Relaxed surfaces of SbNi2Te2 (Amm2)

Miller indices refer to the conventional cell with roughly a = 16.2 Å, b = 7.8 Å, c = 13.5 Å. A slab's termination, or an adsorbate's site, needn't be the most stable one. Unless it was free, the lattice is the bulk crystal's, which may come from another functional.

A (100) slab (16 Ni, 8 Sb and 16 Te atoms), relaxed in r2SCAN with the first 16 atoms held:
40
Lattice="7.7985 0 0 3.9 6.7532 0 0 0 27.5096" pbc="T T F"
Ni 5.85 3.377 11.026
Ni 9.732 3.378 11.024
Ni 7.792 6.738 11.024
Ni 11.692 6.75 10.998
Te 7.791 2.244 12.237
Te 5.84 5.625 12.237
Te 9.744 5.625 12.237
Sb 3.888 2.245 12.27
Te 1.983 1.145 15.184
Te 5.833 1.127 15.23
Te 3.893 4.488 15.23
Te 7.82 4.514 15.2
Ni 0.016 0.009 16.438
Ni 5.867 3.387 16.445
Ni 9.746 3.375 16.444
Ni 7.796 6.751 16.444
Sb 3.892 2.246 7.132
Te 7.79 2.243 7.146
Te 5.838 5.625 7.146
Te 9.744 5.625 7.146
Ni 5.854 3.379 8.387
Ni 9.727 3.38 8.387
Ni 7.792 6.733 8.387
Ni 11.69 6.748 8.415
Sb 1.982 1.144 9.673
Sb 5.802 1.143 9.675
Sb 3.892 4.453 9.675
Sb 7.79 4.497 9.691
Sb 3.904 2.253 17.786
Te 7.815 2.259 17.772
Te 5.865 5.637 17.772
Sb 9.752 5.629 17.781
Ni 0.018 0.01 19.095
Ni 5.871 3.389 19.096
Ni 9.74 3.374 19.094
Ni 7.793 6.747 19.094
Te 5.839 1.119 20.313
Te 3.89 4.497 20.313
Te 1.971 1.138 20.362
Te 7.822 4.516 20.365

A (100) slab with C added as an adsorbate (1 C, 16 Ni, 8 Sb and 16 Te atoms), relaxed in r2SCAN with the first 28 atoms held:
41
Lattice="-3.8984 6.7532 0 -7.7985 0 0 0 0 27.5096" pbc="T T F"
Te -5.828 1.138 5.897
Te -1.959 1.119 5.947
Te -7.774 4.516 5.895
Te -3.909 4.497 5.947
Ni -7.78 0.01 7.164
Ni -9.726 3.389 7.164
Ni -5.857 3.374 7.166
Ni -7.804 6.747 7.166
Te -7.782 2.259 8.488
Sb -3.895 2.253 8.473
Te -9.732 5.637 8.488
Sb -5.845 5.629 8.479
Ni -7.783 0.009 9.822
Ni -9.73 3.387 9.815
Ni -5.851 3.375 9.815
Ni -7.8 6.751 9.815
Te -1.966 1.127 11.029
Te -3.905 4.488 11.029
Te -5.816 1.145 11.076
Te -7.777 4.514 11.06
Te -7.806 2.244 14.022
Sb -3.91 2.245 13.99
Te -9.757 5.625 14.022
Te -5.852 5.625 14.023
Ni -5.865 3.378 15.236
Ni -1.949 3.377 15.234
Ni -7.805 6.738 15.236
Ni -3.905 6.75 15.262
Sb -3.906 4.484 16.447
Sb -1.974 1.088 16.495
Sb -5.791 1.115 16.55
Sb -7.853 4.439 16.607
Ni -5.808 3.367 17.836
Ni -11.654 6.72 17.839
Ni -7.739 6.649 17.914
Ni -2.254 3.212 18.044
C -4.122 2.901 18.385
Te -7.848 2.22 19.091
Te -9.74 5.602 19.117
Te -5.75 5.567 19.112
Sb -3.417 1.612 19.827

A (100) slab with C added as an adsorbate (1 C, 16 Ni, 8 Sb and 16 Te atoms), relaxed in r2SCAN with the first 28 atoms held:
41
Lattice="-3.8984 6.7532 0 -7.7985 0 0 0 0 27.5096" pbc="T T F"
Te -5.828 1.138 5.897
Te -1.959 1.119 5.947
Te -7.774 4.516 5.895
Te -3.909 4.497 5.947
Ni -7.78 0.01 7.164
Ni -9.726 3.389 7.164
Ni -5.857 3.374 7.166
Ni -7.804 6.747 7.166
Te -7.782 2.259 8.488
Sb -3.895 2.253 8.473
Te -9.732 5.637 8.488
Sb -5.845 5.629 8.479
Ni -7.783 0.009 9.822
Ni -9.73 3.387 9.815
Ni -5.851 3.375 9.815
Ni -7.8 6.751 9.815
Te -1.966 1.127 11.029
Te -3.905 4.488 11.029
Te -5.816 1.145 11.076
Te -7.777 4.514 11.06
Te -7.806 2.244 14.022
Sb -3.91 2.245 13.99
Te -9.757 5.625 14.022
Te -5.852 5.625 14.023
Ni -5.865 3.378 15.236
Ni -1.949 3.377 15.234
Ni -7.805 6.738 15.236
Ni -3.905 6.75 15.262
Sb -1.977 1.129 16.435
Sb -3.924 4.462 16.515
Sb -5.853 1.131 16.589
Sb -7.796 4.553 16.645
Ni -5.867 3.337 17.794
Ni -1.969 3.4 17.791
Ni -3.978 6.679 17.876
Ni -3.778 0.157 18.021
C -2.785 1.863 18.638
Te -5.872 5.411 19.149
Te -9.723 5.674 19.109
Te -8.537 1.891 19.39
Sb -4.646 2.069 19.607

A (100) slab (16 Ni, 8 Sb and 16 Te atoms), relaxed in r2SCAN with the first 28 atoms held:
40
Lattice="-3.8984 6.7532 0 -7.7985 0 0 0 0 27.5096" pbc="T T F"
Te -5.828 1.138 5.897
Te -1.959 1.119 5.947
Te -7.774 4.516 5.895
Te -3.909 4.497 5.947
Ni -7.78 0.01 7.164
Ni -9.726 3.389 7.164
Ni -5.857 3.374 7.166
Ni -7.804 6.747 7.166
Te -7.782 2.259 8.488
Sb -3.895 2.253 8.473
Te -9.732 5.637 8.488
Sb -5.845 5.629 8.479
Ni -7.783 0.009 9.822
Ni -9.73 3.387 9.815
Ni -5.851 3.375 9.815
Ni -7.8 6.751 9.815
Te -1.966 1.127 11.029
Te -3.905 4.488 11.029
Te -5.816 1.145 11.076
Te -7.777 4.514 11.06
Te -7.806 2.244 14.022
Sb -3.91 2.245 13.99
Te -9.757 5.625 14.022
Te -5.852 5.625 14.023
Ni -5.865 3.378 15.236
Ni -1.949 3.377 15.234
Ni -7.805 6.738 15.236
Ni -3.905 6.75 15.262
Sb -5.812 1.14 16.588
Sb -1.995 1.139 16.588
Sb -3.905 4.448 16.589
Sb -7.805 4.491 16.573
Ni -3.902 6.742 17.85
Ni -9.737 3.373 17.876
Ni -5.869 3.374 17.877
Ni -7.801 6.72 17.875
Te -7.803 2.235 19.122
Sb -3.903 2.236 19.134
Te -9.755 5.617 19.121
Te -5.847 5.618 19.122

A (100) slab with CH3 added as an adsorbate (1 C, 3 H, 16 Ni, 8 Sb and 16 Te atoms), relaxed in r2SCAN with the first 28 atoms held:
44
Lattice="-3.8984 6.7532 0 -7.7985 0 0 0 0 27.5096" pbc="T T F"
Te -5.828 1.138 5.897
Te -1.959 1.119 5.947
Te -7.774 4.516 5.895
Te -3.909 4.497 5.947
Ni -7.78 0.01 7.164
Ni -9.726 3.389 7.164
Ni -5.857 3.374 7.166
Ni -7.804 6.747 7.166
Te -7.782 2.259 8.488
Sb -3.895 2.253 8.473
Te -9.732 5.637 8.488
Sb -5.845 5.629 8.479
Ni -7.783 0.009 9.822
Ni -9.73 3.387 9.815
Ni -5.851 3.375 9.815
Ni -7.8 6.751 9.815
Te -1.966 1.127 11.029
Te -3.905 4.488 11.029
Te -5.816 1.145 11.076
Te -7.777 4.514 11.06
Te -7.806 2.244 14.022
Sb -3.91 2.245 13.99
Te -9.757 5.625 14.022
Te -5.852 5.625 14.023
Ni -5.865 3.378 15.236
Ni -1.949 3.377 15.234
Ni -7.805 6.738 15.236
Ni -3.905 6.75 15.262
Sb -5.849 1.125 16.522
Sb -1.964 1.125 16.521
Sb -3.907 4.489 16.521
Sb -7.806 4.498 16.573
Ni -9.734 3.384 17.875
Ni -5.878 3.384 17.876
Ni -7.805 6.724 17.878
Ni -3.907 6.748 17.852
Sb -3.906 2.247 18.973
Te -7.807 2.237 19.113
Te -9.764 5.627 19.113
Te -5.847 5.627 19.114
C -3.902 2.257 21.137
H -3.034 1.7 21.481
H -4.821 1.788 21.481
H -3.851 3.292 21.469

A (100) slab with CH3 added as an adsorbate (1 C, 3 H, 16 Ni, 8 Sb and 16 Te atoms), relaxed in r2SCAN with the first 28 atoms held:
44
Lattice="-3.8984 6.7532 0 -7.7985 0 0 0 0 27.5096" pbc="T T F"
Te -5.828 1.138 5.897
Te -1.959 1.119 5.947
Te -7.774 4.516 5.895
Te -3.909 4.497 5.947
Ni -7.78 0.01 7.164
Ni -9.726 3.389 7.164
Ni -5.857 3.374 7.166
Ni -7.804 6.747 7.166
Te -7.782 2.259 8.488
Sb -3.895 2.253 8.473
Te -9.732 5.637 8.488
Sb -5.845 5.629 8.479
Ni -7.783 0.009 9.822
Ni -9.73 3.387 9.815
Ni -5.851 3.375 9.815
Ni -7.8 6.751 9.815
Te -1.966 1.127 11.029
Te -3.905 4.488 11.029
Te -5.816 1.145 11.076
Te -7.777 4.514 11.06
Te -7.806 2.244 14.022
Sb -3.91 2.245 13.99
Te -9.757 5.625 14.022
Te -5.852 5.625 14.023
Ni -5.865 3.378 15.236
Ni -1.949 3.377 15.234
Ni -7.805 6.738 15.236
Ni -3.905 6.75 15.262
Sb -5.811 1.17 16.533
Sb -3.926 4.435 16.533
Sb -7.785 4.485 16.529
Sb -1.997 1.144 16.568
Ni -0.038 0.013 17.863
Ni -5.866 3.378 17.881
Ni -1.942 3.354 17.881
Ni -7.781 6.744 17.882
Te -9.762 5.627 18.98
Te -7.801 2.249 19.126
Sb -3.905 2.246 19.133
Te -5.855 5.617 19.127
C -9.757 5.621 21.147
H -9.754 4.582 21.463
H -10.655 6.137 21.476
H -8.858 6.141 21.465
